Relaxed surfaces of CoGa4Al (I4/mcm)

Miller indices refer to the conventional cell with roughly a = 6.3 Å, c = 9.6 Å. A slab's termination, or an adsorbate's site, needn't be the most stable one. Unless it was free, the lattice is the bulk crystal's, which may come from another functional.

A (110) slab (4 Al, 4 Co and 16 Ga atoms), relaxed in RPBE with the first 10 atoms held:
24
Lattice="6.6009 0 0 -0.4002 6.5887 0 0 0 21.6595" pbc="T T F"
Ga 5.016 0.319 10.126
Ga 4.685 2.975 10.126
Ga 2.685 4.857 10.126
Ga 0.015 5.026 10.126
Ga 2.55 0.706 11.534
Ga 0.55 2.588 11.534
Al 0 0 12.388
Co 4.851 1.647 12.388
Al 3.1 3.294 12.388
Co 1.35 4.942 12.388
Ga 5.693 3.961 7.144
Ga 3.608 5.922 7.144
Al 3.102 3.297 7.732
Al 6.199 6.587 7.732
Co 4.851 1.647 8.025
Co 1.35 4.942 8.025
Ga 2.5 0.754 8.576
Ga 0.601 2.541 8.576
Ga 5.664 3.988 13.282
Ga 3.638 5.895 13.282
Ga 6.212 1.577 14.702
Ga 3.49 1.717 14.702
Ga 1.503 3.587 14.702
Ga 1.198 6.296 14.702

A (110) slab (4 Al, 4 Co and 16 Ga atoms), relaxed in RPBE with the first 12 atoms held:
24
Lattice="6.6009 0 0 -0.4002 6.5887 0 0 0 21.6595" pbc="T T F"
Ga 5.693 3.961 5.894
Ga 3.608 5.922 5.894
Al 3.102 3.297 6.482
Al 6.199 6.587 6.482
Co 4.851 1.647 6.775
Co 1.35 4.942 6.775
Ga 2.5 0.754 7.326
Ga 0.601 2.541 7.326
Ga 5.016 0.319 8.876
Ga 4.685 2.975 8.876
Ga 2.685 4.857 8.876
Ga 0.015 5.026 8.876
Ga 2.543 0.712 10.353
Ga 0.557 2.582 10.353
Co 4.851 1.647 11.022
Co 1.35 4.942 11.022
Al 0.008 0.008 11.195
Al 3.093 3.286 11.195
Ga 5.666 3.986 12.038
Ga 3.635 5.897 12.038
Ga 6.184 1.583 13.487
Ga 3.517 1.711 13.487
Ga 1.495 3.615 13.487
Ga 1.206 6.269 13.487

A (110) slab (4 Al, 4 Co and 16 Ga atoms), relaxed in RPBE with the first 12 atoms held:
24
Lattice="6.6009 0 0 -0.4002 6.5887 0 0 0 21.6595" pbc="T T F"
Ga 6.212 1.577 5.708
Ga 3.49 1.717 5.708
Ga 1.503 3.587 5.708
Ga 1.198 6.296 5.708
Ga 5.664 3.988 7.128
Ga 3.638 5.895 7.128
Al 0 0 8.022
Co 4.851 1.647 8.022
Al 3.1 3.294 8.022
Co 1.35 4.942 8.022
Ga 2.55 0.706 8.876
Ga 0.55 2.588 8.876
Ga 5.011 0.306 10.256
Ga 4.69 2.988 10.256
Ga 2.698 4.862 10.256
Ga 0.002 5.021 10.256
Ga 2.501 0.753 11.82
Ga 0.6 2.542 11.82
Co 4.851 1.647 12.356
Co 1.35 4.942 12.356
Al 3.103 3.297 12.644
Al 6.198 6.586 12.644
Ga 5.692 3.961 13.247
Ga 3.609 5.922 13.247

A (110) slab with CO added as an adsorbate (4 Al, 1 C, 4 Co, 16 Ga and 1 O atoms), relaxed in RPBE with the first 12 atoms held:
26
Lattice="6.6009 0 0 -0.4002 6.5887 0 0 0 21.6595" pbc="T T F"
Ga 6.212 1.577 5.708
Ga 3.49 1.717 5.708
Ga 1.503 3.587 5.708
Ga 1.198 6.296 5.708
Ga 5.664 3.988 7.128
Ga 3.638 5.895 7.128
Al 0 0 8.022
Co 4.851 1.647 8.022
Al 3.1 3.294 8.022
Co 1.35 4.942 8.022
Ga 2.55 0.706 8.876
Ga 0.55 2.588 8.876
Ga 2.713 4.867 10.226
Ga -0.013 5.019 10.228
Ga 4.984 0.317 10.254
Ga 4.721 2.986 10.252
Ga 2.504 0.722 11.718
Ga 0.606 2.579 11.718
Co 1.354 4.945 12.33
Al 0.039 0.038 12.537
Al 3.069 3.261 12.539
Co 4.856 1.652 12.663
Ga 5.746 4.086 13.165
Ga 3.563 5.802 13.166
C 4.857 1.648 14.409
O 4.857 1.647 15.581

A (110) slab with CO2H added as an adsorbate (4 Al, 1 C, 4 Co, 16 Ga, 1 H and 2 O atoms), relaxed in RPBE with the first 12 atoms held:
28
Lattice="6.6009 0 0 -0.4002 6.5887 0 0 0 21.6595" pbc="T T F"
Ga 6.212 1.577 5.708
Ga 3.49 1.717 5.708
Ga 1.503 3.587 5.708
Ga 1.198 6.296 5.708
Ga 5.664 3.988 7.128
Ga 3.638 5.895 7.128
Al 0 0 8.022
Co 4.851 1.647 8.022
Al 3.1 3.294 8.022
Co 1.35 4.942 8.022
Ga 2.55 0.706 8.876
Ga 0.55 2.588 8.876
Ga 2.705 4.847 10.235
Ga -0.008 5.045 10.241
Ga 5.044 0.317 10.339
Ga 4.666 2.946 10.265
Ga 2.441 0.727 11.684
Ga 0.572 2.536 11.677
Co 1.327 4.927 12.313
Co 4.872 1.669 12.592
Al 3.027 3.235 12.621
Al 0.123 0.042 12.959
Ga 5.669 4.054 13.05
Ga 3.541 5.858 13.093
C 5.411 1.466 14.392
O 6.465 0.756 14.71
O 4.794 2.028 15.467
H 5.293 1.738 16.263

A (110) slab with CO2H added as an adsorbate (4 Al, 1 C, 4 Co, 16 Ga, 1 H and 2 O atoms), relaxed in RPBE with the first 12 atoms held:
28
Lattice="6.6009 0 0 -0.4002 6.5887 0 0 0 21.6595" pbc="T T F"
Ga 6.212 1.577 5.708
Ga 3.49 1.717 5.708
Ga 1.503 3.587 5.708
Ga 1.198 6.296 5.708
Ga 5.664 3.988 7.128
Ga 3.638 5.895 7.128
Al 0 0 8.022
Co 4.851 1.647 8.022
Al 3.1 3.294 8.022
Co 1.35 4.942 8.022
Ga 2.55 0.706 8.876
Ga 0.55 2.588 8.876
Ga 2.683 4.855 10.229
Ga -0.032 5.003 10.23
Ga 4.995 0.342 10.273
Ga 4.722 2.991 10.267
Ga 2.567 0.653 11.804
Ga 0.628 2.511 11.799
Co 1.354 4.896 12.331
Al 3.1 3.236 12.547
Al -0.389 6.561 12.534
Co 4.881 1.635 12.604
Ga 5.712 4.02 13.164
Ga 3.549 5.747 13.358
C 4.731 1.356 14.482
O 4.222 0.317 15.048
O 5.168 2.295 15.386
H 4.991 1.937 16.284
